Relaxed surfaces of HgTh3Pd12 (Im-3m)

Miller indices refer to the conventional cell with roughly a = 8.3 Å. A slab's termination, or an adsorbate's site, needn't be the most stable one. Unless it was free, the lattice is the bulk crystal's, which may come from another functional.

A (111) slab (4 Hg, 48 Pd and 12 Th atoms), relaxed in r2SCAN:
64
Lattice="11.7267 0 0 5.8634 10.1556 0 0 0 22.8169" pbc="T T F"
Th 11.727 3.426 7.741
Th 8.83 8.443 7.741
Th 14.623 8.443 7.741
Hg 5.863 3.385 7.772
Pd 1.431 0.826 7.872
Pd 4.405 0.783 7.902
Pd 7.322 0.783 7.902
Pd 10.295 0.826 7.872
Pd 2.88 3.423 7.902
Pd 8.846 3.423 7.902
Pd 4.339 5.95 7.902
Pd 7.388 5.95 7.902
Pd 5.863 8.503 7.872
Pd 10.296 5.944 7.989
Pd 13.158 5.944 7.989
Pd 11.727 8.423 7.989
Th 2.927 1.69 10.163
Pd 5.863 1.698 10.231
Th 8.8 1.69 10.163
Pd 11.727 1.729 10.208
Pd 4.403 4.229 10.231
Pd 7.324 4.229 10.231
Pd 10.285 4.228 10.223
Pd 13.168 4.228 10.223
Th 5.863 6.776 10.163
Pd 8.804 6.794 10.223
Pd 14.65 6.794 10.223
Pd 7.361 9.291 10.208
Pd 10.245 9.29 10.223
Pd 13.208 9.29 10.223
Pd 16.092 9.291 10.208
Hg 11.727 6.77 10.312
Hg 0 0 12.505
Pd 4.403 2.542 12.586
Pd 7.324 2.542 12.586
Pd 10.285 2.543 12.594
Pd 13.168 2.543 12.594
Pd 11.727 5.041 12.609
Pd 5.863 5.072 12.586
Pd 7.345 7.636 12.594
Pd 10.229 7.635 12.609
Pd 13.224 7.635 12.609
Pd 16.109 7.636 12.594
Pd 8.786 10.132 12.594
Pd 14.667 10.132 12.594
Th 8.8 5.081 12.654
Th 14.654 5.081 12.654
Th 11.727 10.15 12.654
Pd 1.431 0.826 14.828
Pd 10.296 0.826 14.828
Pd 5.863 8.503 14.828
Pd 4.339 0.821 14.915
Pd 7.388 0.821 14.915
Pd 2.88 3.347 14.915
Pd 8.846 3.347 14.915
Pd 10.295 5.944 14.945
Pd 13.158 5.944 14.945
Pd 4.405 5.988 14.915
Pd 7.322 5.988 14.915
Pd 11.727 8.423 14.945
Hg 5.863 3.385 15.045
Th 11.727 3.345 15.076
Th 8.76 8.483 15.076
Th 14.694 8.483 15.076

A (111) slab with H added as an adsorbate (1 H, 4 Hg, 48 Pd and 12 Th atoms), relaxed in r2SCAN with the first 32 atoms held:
65
Lattice="11.7267 0 0 5.8634 10.1556 0 0 0 22.8169" pbc="T T F"
Hg 5.863 3.385 6.522
Th 11.727 3.426 6.491
Th 8.83 8.443 6.491
Th 14.623 8.443 6.491
Pd 1.431 0.826 6.622
Pd 10.295 0.826 6.622
Pd 5.863 8.503 6.622
Pd 4.405 0.783 6.652
Pd 7.322 0.783 6.652
Pd 2.88 3.423 6.652
Pd 8.846 3.423 6.652
Pd 4.339 5.95 6.652
Pd 7.388 5.95 6.652
Pd 10.296 5.944 6.739
Pd 13.158 5.944 6.739
Pd 11.727 8.423 6.739
Th 2.927 1.69 8.913
Th 8.8 1.69 8.913
Th 5.863 6.776 8.913
Pd 5.863 1.698 8.981
Pd 11.727 1.729 8.958
Pd 4.403 4.229 8.981
Pd 7.324 4.229 8.981
Pd 10.285 4.228 8.973
Pd 13.168 4.228 8.973
Pd 8.804 6.794 8.973
Pd 14.65 6.794 8.973
Pd 7.361 9.291 8.958
Pd 10.245 9.29 8.973
Pd 13.208 9.29 8.973
Pd 16.092 9.291 8.958
Hg 11.727 6.77 9.062
Hg 0 0 11.242
Pd 4.406 2.544 11.336
Pd 7.321 2.544 11.336
Pd 5.863 5.068 11.336
Th 5.864 0.001 11.4
Pd 10.286 2.539 11.354
Pd 13.168 2.539 11.354
Pd 11.727 5.044 11.352
Th 2.933 5.077 11.4
Th 8.794 5.077 11.4
Pd 7.342 7.638 11.354
Pd 10.232 7.634 11.352
Pd 13.222 7.634 11.352
Pd 16.112 7.638 11.354
Pd 8.783 10.134 11.354
Pd 14.671 10.134 11.354
Pd 1.427 0.824 13.616
Pd 10.301 0.824 13.616
Pd 5.864 8.509 13.616
Pd 4.334 0.816 13.666
Pd 7.394 0.816 13.666
Pd 2.873 3.345 13.666
Pd 8.854 3.345 13.666
Pd 10.296 5.945 13.699
Pd 13.158 5.945 13.699
Pd 4.403 5.995 13.666
Pd 7.324 5.995 13.666
Pd 11.727 8.423 13.699
Hg 5.864 3.385 13.802
Th 11.727 3.391 13.811
Th 8.8 8.46 13.811
Th 14.654 8.461 13.811
H 0 0 14.492

A (111) slab with H added as an adsorbate (1 H, 4 Hg, 48 Pd and 12 Th atoms), relaxed in r2SCAN with the first 32 atoms held:
65
Lattice="11.7267 0 0 5.8634 10.1556 0 0 0 22.8169" pbc="T T F"
Hg 5.863 3.385 6.522
Th 11.727 3.426 6.491
Th 8.83 8.443 6.491
Th 14.623 8.443 6.491
Pd 1.431 0.826 6.622
Pd 10.295 0.826 6.622
Pd 5.863 8.503 6.622
Pd 4.405 0.783 6.652
Pd 7.322 0.783 6.652
Pd 2.88 3.423 6.652
Pd 8.846 3.423 6.652
Pd 4.339 5.95 6.652
Pd 7.388 5.95 6.652
Pd 10.296 5.944 6.739
Pd 13.158 5.944 6.739
Pd 11.727 8.423 6.739
Th 2.927 1.69 8.913
Th 8.8 1.69 8.913
Th 5.863 6.776 8.913
Pd 5.863 1.698 8.981
Pd 11.727 1.729 8.958
Pd 4.403 4.229 8.981
Pd 7.324 4.229 8.981
Pd 10.285 4.228 8.973
Pd 13.168 4.228 8.973
Pd 8.804 6.794 8.973
Pd 14.65 6.794 8.973
Pd 7.361 9.291 8.958
Pd 10.245 9.29 8.973
Pd 13.208 9.29 8.973
Pd 16.092 9.291 8.958
Hg 11.727 6.77 9.062
Pd 4.402 2.543 11.345
Pd 7.326 2.541 11.329
Pd 10.289 2.541 11.337
Pd 5.862 5.072 11.345
Pd 7.346 7.636 11.345
Pd 8.787 10.132 11.345
Pd 14.671 10.13 11.337
Hg 5.87 10.152 11.257
Pd 13.179 2.546 11.357
Pd 11.742 5.045 11.367
Th 2.937 5.075 11.386
Th 8.803 5.081 11.4
Pd 10.226 7.637 11.356
Pd 13.229 7.62 11.367
Pd 16.111 7.625 11.357
Th 11.728 10.147 11.4
Pd 1.445 0.836 13.584
Pd 10.308 0.819 13.573
Pd 5.862 8.487 13.584
Pd 4.349 0.816 13.663
Pd 7.392 0.828 13.66
Pd 8.843 3.34 13.66
Pd 2.905 3.381 13.721
Pd 4.388 5.949 13.721
Pd 10.314 5.934 13.689
Pd 7.331 5.981 13.663
Pd 11.744 8.412 13.689
Th 11.703 3.331 13.811
Hg 5.887 3.372 13.812
Pd 13.192 5.924 13.752
Th 8.763 8.482 13.821
Th 14.693 8.511 13.811
H 14.644 5.086 14.54

A (111) slab with CO added as an adsorbate (1 C, 4 Hg, 1 O, 48 Pd and 12 Th atoms), relaxed in r2SCAN with the first 32 atoms held:
66
Lattice="11.7267 0 0 5.8634 10.1556 0 0 0 22.8169" pbc="T T F"
Hg 5.863 3.385 6.522
Th 11.727 3.426 6.491
Th 8.83 8.443 6.491
Th 14.623 8.443 6.491
Pd 1.431 0.826 6.622
Pd 10.295 0.826 6.622
Pd 5.863 8.503 6.622
Pd 4.405 0.783 6.652
Pd 7.322 0.783 6.652
Pd 2.88 3.423 6.652
Pd 8.846 3.423 6.652
Pd 4.339 5.95 6.652
Pd 7.388 5.95 6.652
Pd 10.296 5.944 6.739
Pd 13.158 5.944 6.739
Pd 11.727 8.423 6.739
Th 2.927 1.69 8.913
Th 8.8 1.69 8.913
Th 5.863 6.776 8.913
Pd 5.863 1.698 8.981
Pd 11.727 1.729 8.958
Pd 4.403 4.229 8.981
Pd 7.324 4.229 8.981
Pd 10.285 4.228 8.973
Pd 13.168 4.228 8.973
Pd 8.804 6.794 8.973
Pd 14.65 6.794 8.973
Pd 7.361 9.291 8.958
Pd 10.245 9.29 8.973
Pd 13.208 9.29 8.973
Pd 16.092 9.291 8.958
Hg 11.727 6.77 9.062
Hg 0 -0.001 11.221
Pd 4.405 2.542 11.34
Pd 7.322 2.542 11.34
Pd 11.727 5.045 11.349
Pd 5.864 5.069 11.34
Pd 10.233 7.632 11.349
Pd 13.221 7.632 11.349
Th 5.864 0.007 11.396
Pd 10.291 2.539 11.364
Pd 13.163 2.539 11.364
Th 2.939 5.073 11.396
Th 8.789 5.073 11.396
Pd 7.345 7.642 11.364
Pd 16.109 7.642 11.364
Pd 8.781 10.129 11.364
Pd 14.673 10.129 11.364
Pd 1.429 0.823 13.626
Pd 10.299 0.823 13.626
Pd 5.864 8.504 13.626
Pd 4.335 0.81 13.674
Pd 7.393 0.81 13.674
Pd 2.87 3.347 13.674
Pd 8.858 3.347 13.673
Pd 10.294 5.942 13.706
Pd 13.161 5.941 13.706
Pd 4.4 5.995 13.673
Pd 7.329 5.995 13.674
Pd 11.727 8.424 13.706
Hg 5.864 3.384 13.819
Th 11.727 3.452 13.819
Th 8.855 8.428 13.819
Th 14.599 8.428 13.819
C 5.864 10.152 14.936
O 5.864 10.151 16.121

A (111) slab with CO added as an adsorbate (1 C, 4 Hg, 1 O, 48 Pd and 12 Th atoms), relaxed in r2SCAN with the first 32 atoms held:
66
Lattice="11.7267 0 0 5.8634 10.1556 0 0 0 22.8169" pbc="T T F"
Hg 5.863 3.385 6.522
Th 11.727 3.426 6.491
Th 8.83 8.443 6.491
Th 14.623 8.443 6.491
Pd 1.431 0.826 6.622
Pd 10.295 0.826 6.622
Pd 5.863 8.503 6.622
Pd 4.405 0.783 6.652
Pd 7.322 0.783 6.652
Pd 2.88 3.423 6.652
Pd 8.846 3.423 6.652
Pd 4.339 5.95 6.652
Pd 7.388 5.95 6.652
Pd 10.296 5.944 6.739
Pd 13.158 5.944 6.739
Pd 11.727 8.423 6.739
Th 2.927 1.69 8.913
Th 8.8 1.69 8.913
Th 5.863 6.776 8.913
Pd 5.863 1.698 8.981
Pd 11.727 1.729 8.958
Pd 4.403 4.229 8.981
Pd 7.324 4.229 8.981
Pd 10.285 4.228 8.973
Pd 13.168 4.228 8.973
Pd 8.804 6.794 8.973
Pd 14.65 6.794 8.973
Pd 7.361 9.291 8.958
Pd 10.245 9.29 8.973
Pd 13.208 9.29 8.973
Pd 16.092 9.291 8.958
Hg 11.727 6.77 9.062
Pd 7.329 2.539 11.324
Pd 10.292 2.542 11.335
Th 2.941 5.073 11.339
Hg 5.881 10.146 11.257
Pd 14.672 10.128 11.335
Pd 4.403 2.546 11.355
Pd 13.186 2.559 11.375
Pd 11.755 5.042 11.383
Pd 5.86 5.07 11.355
Th 8.81 5.085 11.393
Pd 7.346 7.631 11.351
Pd 10.226 7.637 11.36
Pd 13.238 7.61 11.383
Pd 16.104 7.612 11.375
Pd 8.792 10.134 11.351
Th 11.728 10.139 11.393
Pd 10.322 0.811 13.566
Pd 1.451 0.852 13.591
Pd 5.851 8.474 13.591
Pd 4.364 0.803 13.676
Pd 7.385 0.834 13.662
Pd 8.833 3.343 13.662
Pd 2.941 3.394 13.744
Pd 4.395 5.912 13.744
Pd 10.333 5.922 13.7
Pd 7.35 5.975 13.675
Pd 11.764 8.402 13.7
Th 11.647 3.309 13.816
Hg 5.918 3.354 13.816
Pd 13.228 5.904 13.78
Th 8.77 8.478 13.83
Th 14.685 8.57 13.816
C 2.958 5.063 15.059
O 3.013 5.032 16.237
